Relaxed structures from a DFT study of C on O's site in a stack of monoclinic ZrO2(010) between TiN(001) electrodes with 5.5 more O per nm²

They can include metastable forms and reference structures, such as a clean host or a free molecule. Learned potentials proposed many of the starting structures, and made any amorphous part.

A periodic cell (CN60O123Ti60Zr56), relaxed in r2SCAN:
300
Lattice="10.6607 0 0 3.6445 10.1684 0 0.5174 -0.2549 30.6042" pbc="T T T"
Ti 4.932 3.576 -0.003
Ti 5.756 7.685 0.031
N 11.162 2.252 0.144
Ti 9.799 6.642 0.071
N 6.047 9.832 0.12
N 8.868 0.406 0.203
N 4.77 1.291 0.167
N 7.139 3.021 0.176
N 2.978 3.878 0.213
N 5.339 5.601 0.2
N 11.885 6.375 0.151
N 7.777 7.221 0.244
N 3.602 8.128 0.203
N 10.154 8.925 0.235
N 9.49 4.683 0.265
Ti 11.241 2.138 2.148
N 0.285 0.065 2.238
Ti 8.9 0.485 2.214
N 6.801 0.903 2.203
Ti 4.716 1.325 2.198
N 2.652 1.745 2.223
N 9.181 2.574 2.224
Ti 7.132 2.998 2.225
N 5.034 3.447 2.187
Ti 2.942 3.804 2.244
N 11.573 4.272 2.199
N 7.415 5.123 2.237
N 3.288 6.003 2.19
Ti 11.892 6.393 2.25
N 9.824 6.797 2.224
N 5.681 7.693 2.205
Ti 3.607 8.17 2.213
N 12.2 8.517 2.2
N 8.067 9.365 2.182
Ti 5.979 9.87 2.202
Ti 9.515 4.64 2.265
Ti 5.337 5.559 2.254
Ti 7.754 7.231 2.283
Ti 10.144 8.965 2.271
N 8.862 0.475 4.333
Ti 6.788 0.907 4.35
N 4.718 1.318 4.322
N 11.25 2.16 4.337
N 7.11 3.012 4.331
Ti 5.034 3.437 4.331
N 2.972 3.86 4.348
Ti 11.568 4.275 4.348
Ti 7.422 5.121 4.348
Ti 3.276 5.991 4.303
Ti 9.812 6.802 4.348
Ti 5.65 7.68 4.314
N 10.12 8.941 4.329
Ti 8.042 9.372 4.322
N 5.975 9.789 4.325
Ti 0.272 0.06 4.381
Ti 2.644 1.729 4.383
Ti 9.192 2.578 4.383
N 9.493 4.698 4.366
N 5.349 5.558 4.356
N 11.879 6.396 4.354
N 7.732 7.241 4.364
N 3.598 8.108 4.362
Ti 12.203 8.519 4.366
Ti 8.859 0.508 6.418
Ti 4.724 1.302 6.419
Ti 7.109 3.034 6.423
Ti 2.965 3.9 6.422
N 3.279 5.974 6.427
Ti 7.671 7.226 6.439
Ti 10.07 8.942 6.377
Ti 5.961 9.742 6.435
N 0.249 0.051 6.497
N 6.778 0.898 6.481
N 2.653 1.725 6.497
Ti 11.24 2.196 6.492
N 9.177 2.594 6.516
N 5.043 3.417 6.46
N 11.576 4.295 6.529
Ti 9.511 4.691 6.471
N 7.437 5.119 6.456
Ti 5.311 5.57 6.527
Ti 11.915 6.384 6.479
N 9.785 6.821 6.48
N 5.638 7.655 6.514
Ti 3.616 8.031 6.506
N 12.171 8.548 6.474
N 8.027 9.35 6.459
N 5.507 5.415 8.429
N 10.073 8.943 8.435
N 8.83 0.517 8.548
N 4.717 1.295 8.474
N 11.231 2.165 8.505
N 7.097 3.002 8.503
N 3.018 3.63 8.528
N 9.49 4.691 8.541
N 11.768 6.535 8.495
N 5.947 9.766 8.478
Ti 2.692 1.594 8.619
N 7.664 7.242 8.562
N 3.551 8.21 8.582
Ti 12.035 8.699 8.569
Ti 6.727 0.937 8.688
Ti 9.155 2.556 8.729
Ti 5.112 3.46 8.691
Ti 9.788 6.821 8.682
Ti 8.086 9.291 8.705
Ti 0.239 0.07 8.771
Ti 11.603 4.297 8.824
Ti 7.424 5.129 8.779
Ti 5.601 7.672 9.038
C 2.941 4.631 9.411
Ti 2.807 6.551 9.622
O 4.615 6.539 10.543
O 9.889 6.534 10.505
O 11.933 8.688 10.508
O 8.433 9.513 10.451
O 10.715 0.323 10.62
O 6.942 1.065 10.576
O 2.501 1.595 10.592
O 4.984 3.403 10.601
O 7.477 4.928 10.585
O 9.176 2.493 10.705
O 11.209 4.005 10.666
O 6.011 8.563 10.679
O 12.76 6.298 11.283
Zr 8.765 0.292 11.473
Zr 9.264 4.64 11.463
Zr 3.438 0.052 11.662
Zr 11.42 2.16 11.743
Zr 3.589 4.696 11.703
Zr 6.285 2.49 11.963
Zr 11.005 7.396 12.038
Zr 5.422 7.39 12.244
O 4.728 1.303 12.685
O 10.037 1.146 12.903
O 2.372 3.607 12.913
O 9.348 6.121 12.872
O 7.73 3.643 12.997
O 12.284 8.874 13.049
O 7.451 1.101 13.14
O 10.408 3.617 13.108
O 3.963 6.162 13.09
O 9.712 8.639 13.137
O 2.061 1.056 13.16
O 5.04 3.76 13.167
O 6.922 8.78 13.15
O 6.648 6.23 13.319
O 4.293 8.683 13.27
O 11.778 6.372 13.599
Zr 8.276 7.364 14.072
Zr 3.619 2.359 14.151
Zr 8.976 2.357 14.164
Zr 13.467 7.456 14.217
Zr 11.624 4.614 14.613
Zr 6.346 4.656 14.624
Zr 10.819 9.666 14.569
Zr 5.462 9.692 14.661
O 3.522 0.652 15.292
O 8.814 0.657 15.363
O 2.668 5.69 15.399
O 8.048 5.716 15.356
O 2.193 3.196 15.647
O 4.859 3.238 15.662
O 7.52 3.234 15.696
O 10.192 3.247 15.677
O 6.677 8.336 15.749
O 9.364 8.311 15.674
O 12.015 8.331 15.722
O 4.003 8.332 15.762
O 6.163 0.646 15.963
O 0.841 0.66 16.03
O 5.372 5.727 16.049
O 10.693 5.684 16.089
Zr 8.119 9.69 16.743
Zr 3.645 4.626 16.774
Zr 8.963 4.624 16.793
Zr 13.423 9.732 16.788
Zr 6.246 2.321 17.189
Zr 11.585 2.351 17.215
Zr 5.415 7.44 17.238
Zr 10.741 7.421 17.217
O 4.525 1.246 17.897
O 9.87 1.273 17.939
O 3.706 6.333 17.949
O 9.02 6.345 17.935
O 2.359 3.717 18.238
O 5.036 3.706 18.335
O 7.687 3.714 18.267
O 10.358 3.729 18.343
O 6.845 8.809 18.277
O 9.506 8.818 18.322
O 12.171 8.807 18.267
O 4.174 8.822 18.361
O 7.183 1.245 18.659
O 1.857 1.254 18.669
O 6.344 6.334 18.694
O 11.673 6.344 18.693
Zr 3.584 2.319 19.366
Zr 8.905 2.333 19.385
Zr 8.063 7.413 19.384
Zr 13.403 7.414 19.384
Zr 6.287 4.61 19.828
Zr 11.616 4.621 19.829
Zr 5.435 9.702 19.836
Zr 10.762 9.7 19.824
O 3.524 0.602 20.522
O 8.837 0.609 20.529
O 2.69 5.681 20.527
O 8.022 5.676 20.525
O 2.174 3.217 20.933
O 4.838 3.209 20.874
O 10.16 3.221 20.877
O 3.994 8.294 20.891
O 6.653 8.299 20.949
O 9.324 8.297 20.874
O 11.986 8.303 20.938
O 7.503 3.221 20.967
O 0.82 0.611 21.273
O 6.177 0.594 21.294
O 5.352 5.67 21.31
O 10.67 5.677 21.304
Zr 3.612 4.591 21.994
Zr 8.936 4.595 22.013
Zr 8.08 9.677 21.997
Zr 13.417 9.69 21.989
Zr 6.218 2.33 22.432
Zr 11.54 2.348 22.421
Zr 5.374 7.399 22.443
Zr 10.699 7.411 22.419
O 4.507 1.223 23.139
O 3.643 6.308 23.148
O 8.961 6.327 23.144
O 9.823 1.232 23.183
O 2.326 3.726 23.489
O 7.676 3.714 23.546
O 10.332 3.722 23.542
O 4.115 8.776 23.526
O 6.79 8.77 23.49
O 9.456 8.785 23.53
O 12.12 8.798 23.472
O 5.002 3.701 23.558
O 1.834 1.234 23.81
O 7.173 1.266 23.884
O 6.281 6.299 23.941
O 11.64 6.315 23.886
Zr 3.531 2.307 24.572
Zr 8.904 2.326 24.637
Zr 7.991 7.359 24.6
Zr 13.324 7.363 24.579
Zr 5.322 9.724 25.014
Zr 10.696 9.713 24.975
Zr 6.282 4.561 25.105
Zr 11.607 4.621 25.082
O 3.341 0.615 25.727
O 7.93 5.718 25.841
O 8.649 0.695 25.884
O 2.628 5.677 25.872
O 3.848 8.295 26.047
O 4.824 3.126 26.084
O 2.18 3.163 26.145
O 10.207 3.282 26.063
O 9.217 8.288 26.083
O 11.893 8.374 26.097
O 6.496 8.342 26.204
O 5.89 0.547 26.34
O 11.243 0.663 26.31
O 7.516 3.234 26.316
O 10.577 5.831 26.422
O 5.202 5.585 26.484
Zr 7.91 9.661 27.18
Zr 13.31 9.653 27.233
Zr 3.598 4.409 27.286
Zr 9.065 4.669 27.285
Zr 5.112 7.323 27.523
Zr 6.194 2.131 27.565
Zr 11.528 2.248 27.628
Zr 10.578 7.624 27.59
O 4.401 1.114 28.38
O 4.194 8.917 28.47
O 9.999 3.297 28.591
O 2.014 3.789 28.636
O 2.036 0.828 28.688
O 7.385 0.96 28.711
O 10.168 0.962 28.696
O 5.215 3.498 28.717
O 3.854 5.989 28.666
O 12.23 8.378 28.65
O 9.103 8.759 28.671
O 7.729 4.794 28.771
O 10.086 6.152 28.82
O 6.534 7.561 28.826
Ti 0.71 -0.127 29.968
Ti 3.319 1.21 30.055
Ti 9.732 2.366 30.25
Ti 7.316 0.743 30.503
Ti 12.229 4 30.501
Ti 7.892 4.863 30.532
Ti 3.815 5.872 30.572
Ti 12.619 8.298 30.556
Ti 8.74 8.982 30.559

A periodic cell (CN60O123Ti60Zr56), relaxed in r2SCAN:
300
Lattice="10.6607 0 0 3.6445 10.1684 0 0.5174 -0.2549 30.6042" pbc="T T T"
Ti 5.796 7.705 0.023
N 11.21 2.259 0.126
N 11.925 6.401 0.136
Ti 9.846 6.667 0.06
N 6.09 9.856 0.12
N 8.909 0.428 0.199
N 4.808 1.319 0.162
N 7.176 3.042 0.162
N 3.024 3.899 0.206
N 5.382 5.625 0.192
N 7.814 7.247 0.238
N 3.65 8.142 0.196
N 10.192 8.951 0.231
N 9.542 4.703 0.252
Ti 11.292 2.158 2.131
N 0.335 0.087 2.228
Ti 8.945 0.504 2.201
N 6.848 0.925 2.2
Ti 4.761 1.36 2.197
N 2.699 1.773 2.224
N 9.227 2.595 2.205
Ti 7.171 3.026 2.218
N 5.076 3.469 2.185
Ti 3.009 3.829 2.208
N 11.624 4.288 2.165
Ti 9.53 4.665 2.239
N 7.468 5.142 2.223
N 3.334 6.021 2.192
Ti 11.947 6.419 2.244
N 9.867 6.824 2.213
N 5.729 7.721 2.196
Ti 3.659 8.186 2.215
N 12.246 8.539 2.185
N 8.113 9.394 2.181
Ti 6.027 9.895 2.189
Ti 5.385 5.576 2.266
Ti 7.795 7.253 2.279
Ti 10.19 8.989 2.263
N 8.919 0.494 4.332
Ti 6.843 0.929 4.345
N 4.768 1.35 4.326
N 11.301 2.181 4.333
N 7.16 3.037 4.333
Ti 5.089 3.455 4.345
Ti 11.613 4.306 4.297
N 9.538 4.721 4.342
Ti 7.466 5.135 4.341
N 5.399 5.586 4.348
Ti 3.329 5.986 4.316
N 11.929 6.425 4.33
Ti 9.857 6.832 4.342
N 7.781 7.276 4.343
Ti 5.709 7.726 4.314
N 3.651 8.126 4.348
Ti 12.252 8.552 4.337
N 10.171 8.972 4.321
Ti 8.099 9.419 4.322
N 6.029 9.826 4.322
Ti 0.324 0.08 4.361
Ti 2.693 1.779 4.382
Ti 9.24 2.598 4.357
N 3.021 3.89 4.37
N 11.559 4.334 6.3
Ti 8.921 0.498 6.428
Ti 4.785 1.35 6.432
Ti 7.196 3.033 6.449
Ti 5.393 5.591 6.444
Ti 11.943 6.408 6.42
Ti 7.725 7.291 6.389
Ti 10.157 9.007 6.372
N 0.312 0.041 6.464
N 6.848 0.926 6.48
N 2.697 1.784 6.523
Ti 11.264 2.195 6.501
N 9.243 2.604 6.508
N 5.115 3.449 6.456
Ti 9.582 4.677 6.469
N 7.485 5.153 6.463
N 3.317 5.992 6.549
N 9.829 6.865 6.477
N 5.707 7.703 6.493
Ti 3.675 8.095 6.46
N 12.237 8.562 6.465
N 8.093 9.4 6.454
Ti 6.021 9.801 6.455
Ti 2.95 3.909 6.582
N 5.498 5.578 8.414
N 11.874 6.622 8.41
N 10.153 8.993 8.448
N 4.811 1.338 8.483
N 11.174 1.917 8.471
N 7.231 2.992 8.49
N 2.033 3.809 8.527
N 9.558 4.719 8.521
Ti 9.76 6.981 8.52
N 6.041 9.829 8.476
N 8.89 0.478 8.577
N 7.753 7.301 8.555
N 3.659 8.111 8.564
Ti 6.834 0.936 8.673
Ti 2.662 1.773 8.665
Ti 9.277 2.538 8.75
Ti 5.148 3.43 8.657
C 3.305 3.858 8.733
Ti 7.475 5.174 8.738
Ti 12.15 8.566 8.663
Ti 8.135 9.4 8.674
Ti 0.303 0.031 8.827
Ti 3.478 6.152 8.93
Ti 5.779 7.705 8.945
Ti 11.373 5.002 9.43
O 2.334 5.592 10.446
O 7.537 5.062 10.54
O 4.66 6.328 10.54
O 10.128 6.38 10.451
O 8.403 9.507 10.467
O 6.971 1.003 10.602
O 2.474 1.648 10.633
O 11.947 8.596 10.578
O 10.744 0.254 10.693
O 9.197 2.426 10.729
O 5.185 3.435 10.657
O 5.963 8.508 10.664
O 11.08 3.983 10.942
Zr 8.785 0.257 11.471
Zr 3.348 0.005 11.622
Zr 3.689 4.6 11.603
Zr 9.146 4.587 11.608
Zr 11.385 2.128 11.823
Zr 6.234 2.345 12.016
Zr 10.81 7.477 12.072
Zr 5.351 7.32 12.195
O 4.65 1.222 12.697
O 2.365 3.556 12.883
O 9.227 6.177 12.867
O 9.993 1.093 12.963
O 7.69 3.592 12.988
O 3.827 6.1 12.959
O 6.834 8.74 13.133
O 12.194 8.826 13.085
O 2.005 1.006 13.182
O 7.422 1.041 13.203
O 10.326 3.565 13.238
O 5.012 3.669 13.223
O 9.594 8.657 13.178
O 11.808 6.257 13.314
O 4.224 8.605 13.253
O 6.535 6.192 13.351
Zr 8.14 7.373 14.137
Zr 3.56 2.323 14.152
Zr 8.924 2.302 14.227
Zr 13.398 7.417 14.175
Zr 6.282 4.601 14.644
Zr 11.592 4.59 14.591
Zr 10.768 9.642 14.622
Zr 5.399 9.641 14.653
O 3.454 0.608 15.312
O 8.751 0.615 15.426
O 2.608 5.678 15.356
O 7.981 5.683 15.365
O 2.136 3.183 15.633
O 4.796 3.203 15.697
O 7.471 3.196 15.702
O 10.144 3.207 15.737
O 3.957 8.294 15.743
O 6.636 8.282 15.732
O 9.306 8.291 15.697
O 11.97 8.267 15.709
O 0.792 0.625 16.025
O 6.103 0.629 15.98
O 5.305 5.695 16.04
O 10.636 5.688 16.014
Zr 3.586 4.604 16.768
Zr 8.925 4.597 16.798
Zr 8.067 9.677 16.761
Zr 13.4 9.683 16.807
Zr 6.197 2.301 17.216
Zr 11.54 2.318 17.221
Zr 5.371 7.402 17.239
Zr 10.701 7.389 17.226
O 4.496 1.219 17.925
O 3.661 6.308 17.939
O 8.999 6.312 17.94
O 9.851 1.229 17.964
O 2.317 3.689 18.229
O 4.988 3.694 18.341
O 7.648 3.689 18.265
O 6.807 8.781 18.268
O 9.472 8.788 18.33
O 12.133 8.775 18.265
O 10.32 3.706 18.352
O 4.143 8.786 18.359
O 1.833 1.223 18.666
O 7.156 1.219 18.661
O 6.316 6.305 18.681
O 11.647 6.305 18.675
Zr 3.545 2.305 19.38
Zr 8.875 2.31 19.393
Zr 8.032 7.392 19.391
Zr 13.368 7.389 19.395
Zr 6.256 4.589 19.835
Zr 11.582 4.595 19.835
Zr 5.406 9.681 19.842
Zr 10.73 9.678 19.832
O 3.49 0.585 20.531
O 8.806 0.589 20.537
O 2.661 5.66 20.526
O 7.992 5.659 20.525
O 2.148 3.199 20.93
O 4.813 3.193 20.878
O 10.134 3.201 20.88
O 3.967 8.277 20.889
O 6.629 8.278 20.941
O 9.296 8.279 20.876
O 11.961 8.279 20.932
O 7.478 3.204 20.964
O 0.795 0.596 21.27
O 6.152 0.58 21.291
O 5.326 5.659 21.304
O 10.645 5.664 21.297
Zr 3.593 4.579 22.001
Zr 8.916 4.582 22.018
Zr 8.06 9.664 22.001
Zr 13.398 9.676 21.995
Zr 6.202 2.315 22.44
Zr 11.523 2.331 22.43
Zr 10.682 7.394 22.427
Zr 5.358 7.384 22.45
O 4.499 1.209 23.144
O 3.631 6.297 23.148
O 8.949 6.315 23.144
O 9.814 1.218 23.187
O 2.314 3.713 23.486
O 7.664 3.701 23.544
O 10.32 3.713 23.538
O 4.102 8.765 23.526
O 6.776 8.76 23.483
O 9.443 8.773 23.532
O 12.105 8.786 23.466
O 4.99 3.691 23.556
O 1.832 1.221 23.805
O 7.167 1.254 23.88
O 6.273 6.288 23.933
O 11.636 6.303 23.878
Zr 3.526 2.299 24.581
Zr 8.897 2.321 24.645
Zr 7.98 7.356 24.606
Zr 13.316 7.36 24.588
Zr 5.314 9.719 25.019
Zr 10.686 9.707 24.977
Zr 6.277 4.556 25.109
Zr 11.605 4.615 25.083
O 3.339 0.606 25.732
O 7.928 5.71 25.831
O 8.644 0.691 25.882
O 2.625 5.674 25.872
O 4.828 3.123 26.082
O 2.187 3.161 26.136
O 10.212 3.277 26.058
O 3.848 8.292 26.05
O 9.21 8.281 26.087
O 11.894 8.372 26.087
O 6.496 8.332 26.188
O 5.885 0.537 26.339
O 11.247 0.666 26.308
O 7.521 3.23 26.31
O 10.58 5.832 26.415
O 5.205 5.591 26.478
Zr 7.902 9.65 27.195
Zr 13.315 9.661 27.242
Zr 3.606 4.407 27.291
Zr 9.075 4.672 27.281
Zr 5.121 7.329 27.527
Zr 6.204 2.119 27.564
Zr 11.549 2.255 27.635
Zr 10.591 7.635 27.591
O 4.421 1.122 28.376
O 4.204 8.925 28.465
O 10.012 3.307 28.584
O 2.043 3.786 28.631
O 12.247 8.385 28.644
O 2.066 0.821 28.673
O 7.415 0.96 28.7
O 10.193 0.974 28.693
O 5.248 3.507 28.707
O 3.878 5.994 28.665
O 9.133 8.78 28.67
O 7.751 4.828 28.766
O 10.111 6.164 28.817
O 6.561 7.606 28.809
Ti 0.742 -0.114 29.964
Ti 3.345 1.235 30.046
Ti 9.768 2.377 30.249
Ti 7.353 0.761 30.496
Ti 12.255 4.023 30.533
Ti 7.927 4.892 30.527
Ti 5.503 3.338 30.593
Ti 3.858 5.89 30.568
Ti 12.66 8.305 30.566
Ti 8.779 9.008 30.563

A periodic cell (N60O124Ti60Zr56), relaxed in r2SCAN:
300
Lattice="10.6607 0 0 3.6445 10.1684 0 0.5174 -0.2549 30.6042" pbc="T T T"
Ti 4.947 3.593 0.004
Ti 5.779 7.708 0.035
N 11.178 2.272 0.148
Ti 9.813 6.661 0.078
N 6.066 9.852 0.13
N 8.883 0.426 0.21
N 4.785 1.314 0.172
N 7.155 3.043 0.182
N 2.992 3.9 0.218
N 5.356 5.625 0.202
N 11.9 6.4 0.154
N 7.791 7.244 0.247
N 3.617 8.152 0.206
N 10.169 8.947 0.243
N 9.505 4.701 0.27
N 0.304 0.091 2.246
Ti 8.922 0.51 2.214
N 6.818 0.927 2.212
Ti 4.727 1.352 2.209
N 2.67 1.771 2.234
Ti 11.264 2.16 2.154
N 9.199 2.597 2.231
Ti 7.142 3.024 2.235
N 5.051 3.473 2.19
Ti 2.966 3.833 2.249
N 11.59 4.297 2.203
N 7.434 5.146 2.241
N 3.306 6.027 2.19
N 9.842 6.819 2.227
N 5.699 7.719 2.211
Ti 3.626 8.197 2.22
N 12.219 8.542 2.205
N 8.085 9.389 2.189
Ti 5.996 9.895 2.21
Ti 9.525 4.667 2.267
Ti 5.358 5.58 2.261
Ti 11.906 6.415 2.251
Ti 7.774 7.258 2.291
Ti 10.165 8.987 2.277
N 8.881 0.502 4.331
N 4.737 1.346 4.328
N 11.269 2.189 4.338
N 7.128 3.039 4.334
Ti 5.05 3.469 4.337
Ti 11.591 4.3 4.347
Ti 3.298 6.01 4.303
Ti 5.673 7.703 4.325
N 10.136 8.967 4.33
Ti 8.058 9.401 4.333
N 5.997 9.818 4.333
Ti 0.296 0.091 4.394
Ti 6.804 0.93 4.359
Ti 2.668 1.768 4.401
Ti 9.206 2.602 4.392
N 2.988 3.891 4.352
N 9.514 4.721 4.368
Ti 7.438 5.15 4.355
N 5.371 5.586 4.364
N 11.9 6.421 4.353
Ti 9.831 6.827 4.351
N 7.753 7.268 4.366
N 3.619 8.134 4.362
Ti 12.225 8.543 4.377
Ti 8.878 0.545 6.416
Ti 4.734 1.332 6.423
Ti 7.133 3.052 6.412
Ti 2.98 3.971 6.441
N 3.304 6.013 6.419
Ti 7.7 7.255 6.435
Ti 10.086 8.972 6.374
Ti 5.989 9.785 6.449
N 0.272 0.086 6.512
N 6.797 0.924 6.488
N 2.674 1.775 6.519
Ti 11.27 2.235 6.478
N 9.198 2.621 6.52
N 5.062 3.456 6.486
N 11.594 4.318 6.519
Ti 9.532 4.711 6.466
N 7.462 5.143 6.466
Ti 5.338 5.605 6.521
Ti 11.935 6.388 6.479
N 9.814 6.844 6.492
N 5.659 7.686 6.542
Ti 3.64 8.049 6.485
N 12.193 8.575 6.455
N 8.045 9.382 6.473
N 5.522 5.468 8.448
N 8.847 0.533 8.548
N 4.734 1.337 8.492
N 11.257 2.22 8.528
N 7.121 3.024 8.521
N 3.042 3.759 8.526
N 11.836 6.532 8.492
Ti 12.083 8.723 8.468
N 10.099 8.962 8.457
N 5.973 9.819 8.487
Ti 2.72 1.651 8.637
N 9.541 4.683 8.551
N 7.704 7.259 8.552
N 3.573 8.237 8.594
Ti 0.272 0.101 8.723
Ti 6.744 0.933 8.655
Ti 9.143 2.568 8.712
Ti 5.17 3.471 8.652
Ti 9.816 6.88 8.674
Ti 8.084 9.301 8.686
Ti 11.544 4.237 8.833
Ti 7.456 5.172 8.763
Ti 5.576 7.625 8.968
O 2.758 4.659 9.601
Ti 2.677 6.785 9.776
O 9.905 6.543 10.497
O 12.176 8.505 10.465
O 8.393 9.511 10.45
O 10.738 0.331 10.611
O 6.971 0.982 10.579
O 2.499 1.641 10.605
O 4.978 3.445 10.584
O 7.482 4.992 10.571
O 4.474 6.467 10.555
O 5.969 8.477 10.642
O 9.17 2.488 10.707
O 11.187 4.003 10.678
Zr 8.801 0.231 11.445
Zr 9.237 4.624 11.447
O 12.68 6.165 11.352
Zr 3.368 0.02 11.623
Zr 11.383 2.152 11.723
Zr 3.6 4.663 11.707
Zr 6.256 2.415 11.935
Zr 10.962 7.359 12.07
Zr 5.397 7.346 12.228
O 4.68 1.262 12.647
O 9.998 1.113 12.882
O 2.351 3.599 12.921
O 9.318 6.101 12.863
O 7.687 3.603 12.965
O 12.253 8.841 13.018
O 7.416 1.068 13.147
O 10.377 3.59 13.109
O 3.955 6.099 13.105
O 9.679 8.615 13.139
O 6.881 8.748 13.123
O 2.02 1.031 13.155
O 5.012 3.708 13.151
O 6.623 6.197 13.308
O 4.262 8.632 13.25
O 11.723 6.366 13.646
Zr 3.59 2.323 14.136
Zr 8.939 2.331 14.147
Zr 8.239 7.345 14.072
Zr 13.443 7.414 14.227
Zr 6.32 4.619 14.609
Zr 11.599 4.572 14.612
Zr 10.797 9.646 14.567
Zr 5.437 9.661 14.645
O 3.504 0.612 15.272
O 8.029 5.682 15.338
O 8.8 0.629 15.35
O 2.652 5.655 15.392
O 2.174 3.162 15.645
O 4.837 3.207 15.649
O 7.497 3.204 15.681
O 10.168 3.214 15.669
O 3.984 8.302 15.749
O 6.658 8.302 15.73
O 9.343 8.282 15.671
O 12.001 8.306 15.714
O 0.829 0.627 16.027
O 6.145 0.617 15.962
O 5.358 5.694 16.042
O 10.681 5.647 16.1
Zr 8.099 9.664 16.738
Zr 3.63 4.594 16.771
Zr 8.944 4.599 16.786
Zr 13.406 9.708 16.783
Zr 6.227 2.296 17.186
Zr 11.565 2.323 17.212
Zr 5.399 7.41 17.231
Zr 10.723 7.394 17.213
O 4.502 1.225 17.885
O 9.849 1.249 17.931
O 3.687 6.31 17.937
O 8.998 6.325 17.924
O 2.342 3.694 18.233
O 5.019 3.683 18.329
O 7.669 3.691 18.257
O 10.341 3.704 18.34
O 6.828 8.785 18.264
O 9.489 8.795 18.318
O 12.155 8.785 18.26
O 4.16 8.797 18.353
O 1.838 1.232 18.668
O 7.164 1.224 18.656
O 6.326 6.313 18.691
O 11.654 6.325 18.693
Zr 3.568 2.299 19.365
Zr 8.89 2.315 19.383
Zr 8.049 7.394 19.382
Zr 13.389 7.394 19.382
Zr 6.273 4.589 19.826
Zr 11.602 4.6 19.827
Zr 5.42 9.68 19.833
Zr 10.749 9.679 19.821
O 3.515 0.58 20.513
O 8.828 0.589 20.521
O 2.681 5.66 20.519
O 8.012 5.656 20.517
O 2.164 3.199 20.93
O 4.827 3.193 20.869
O 10.148 3.204 20.873
O 3.982 8.277 20.886
O 6.643 8.28 20.943
O 9.313 8.28 20.87
O 11.976 8.284 20.935
O 7.492 3.203 20.962
O 0.814 0.593 21.273
O 6.17 0.577 21.293
O 5.344 5.653 21.309
O 10.663 5.66 21.304
Zr 3.603 4.578 21.994
Zr 8.928 4.582 22.012
Zr 8.072 9.663 21.995
Zr 13.409 9.676 21.988
Zr 6.21 2.316 22.433
Zr 11.532 2.333 22.423
Zr 5.366 7.384 22.444
Zr 10.692 7.396 22.42
O 4.497 1.213 23.134
O 3.634 6.298 23.143
O 8.952 6.317 23.139
O 9.814 1.222 23.178
O 2.32 3.714 23.488
O 7.67 3.703 23.543
O 10.327 3.711 23.54
O 4.109 8.765 23.526
O 6.784 8.76 23.484
O 9.45 8.774 23.53
O 12.113 8.787 23.469
O 4.996 3.689 23.557
O 1.829 1.224 23.812
O 7.165 1.256 23.886
O 6.275 6.29 23.939
O 11.636 6.306 23.887
Zr 3.528 2.299 24.577
Zr 8.9 2.319 24.639
Zr 7.986 7.353 24.601
Zr 13.322 7.357 24.583
Zr 5.32 9.716 25.017
Zr 10.692 9.705 24.977
Zr 6.278 4.554 25.108
Zr 11.605 4.614 25.084
O 3.344 0.605 25.728
O 7.931 5.708 25.834
O 8.65 0.688 25.88
O 2.628 5.673 25.872
O 4.823 3.124 26.085
O 2.183 3.16 26.146
O 10.206 3.275 26.062
O 3.85 8.29 26.05
O 9.214 8.278 26.086
O 11.895 8.368 26.095
O 6.498 8.332 26.197
O 5.892 0.536 26.346
O 11.248 0.662 26.312
O 7.515 3.229 26.317
O 10.579 5.825 26.424
O 5.207 5.586 26.487
Zr 7.908 9.649 27.189
Zr 13.315 9.657 27.236
Zr 3.604 4.411 27.292
Zr 9.067 4.668 27.286
Zr 5.116 7.325 27.532
Zr 6.191 2.125 27.569
Zr 11.534 2.25 27.633
Zr 10.583 7.626 27.594
O 4.406 1.11 28.382
O 4.199 8.925 28.47
O 10.008 3.308 28.595
O 2.023 3.795 28.639
O 2.042 0.836 28.693
O 7.395 0.976 28.718
O 10.174 0.97 28.696
O 5.222 3.502 28.719
O 3.865 5.996 28.671
O 12.234 8.39 28.652
O 9.122 8.769 28.675
O 7.737 4.816 28.773
O 10.101 6.16 28.826
O 6.546 7.598 28.823
Ti 0.717 -0.113 29.97
Ti 3.332 1.223 30.059
Ti 9.745 2.389 30.26
Ti 7.331 0.768 30.511
Ti 12.247 4.014 30.507
Ti 7.903 4.884 30.534
Ti 3.834 5.896 30.585
Ti 12.631 8.313 30.557
Ti 8.758 9.005 30.565
